Relaxed structures from a DFT study of a free-standing (0001) film of 8 cation layers cut from α (corundum, R-3c) Al2O3; indexed on a 4.8 × 4.8 × 13.0 Å cell, with 1 × (O replaced by NH) on each face per 20 Å² cell

They can include metastable forms, forms that only their symmetry keeps from distorting, and reference structures, such as a clean host or a free molecule. Many lattices were held, and may come from another functional. Learned potentials proposed many of the starting structures, and made any amorphous part.

A film (16 Al, 2 H, 2 N and 22 O atoms), relaxed in r2SCAN+rVV10:
42
Lattice="4.7496 0 0 2.3748 4.1133 0 0 0 31.1" pbc="T T F"
H 2.149 0.307 6.994
N 1.707 0.02 7.854
Al 7.092 4.076 7.881
O 3.855 1.398 8.005
O 1.559 2.599 7.99
Al 4.744 2.708 8.838
Al 2.363 1.352 9.136
O 5.477 1.45 10.136
O 3.264 2.766 10.1
O 5.484 4.009 10.147
Al 7.116 4.112 11.02
Al 4.749 2.746 11.448
O 4.019 1.268 12.307
O 6.39 2.852 12.31
O 3.825 4.105 12.312
Al 2.371 1.369 13.142
Al 7.121 4.112 13.638
O 3.098 0.111 14.469
O 0.916 1.37 14.47
O 3.097 2.629 14.472
Al 4.745 2.742 15.31
Al 2.371 1.371 15.79
O 4.018 1.482 16.63
O 6.199 2.743 16.631
O 4.018 4.001 16.628
Al 4.746 0.001 17.461
Al 4.746 2.742 17.958
O 3.283 0.007 18.793
O 0.729 1.256 18.788
O 3.096 2.851 18.79
Al 2.368 1.377 19.652
Al 7.118 4.111 20.08
O 1.607 0.102 21
O 3.853 1.36 20.964
O 1.64 2.646 20.953
Al 4.755 2.729 21.964
Al 2.396 1.356 22.262
O 3.273 2.656 23.11
O 5.461 4.044 23.096
N 5.581 1.494 23.246
Al 2.386 4.073 23.219
H 5.552 2.021 24.106
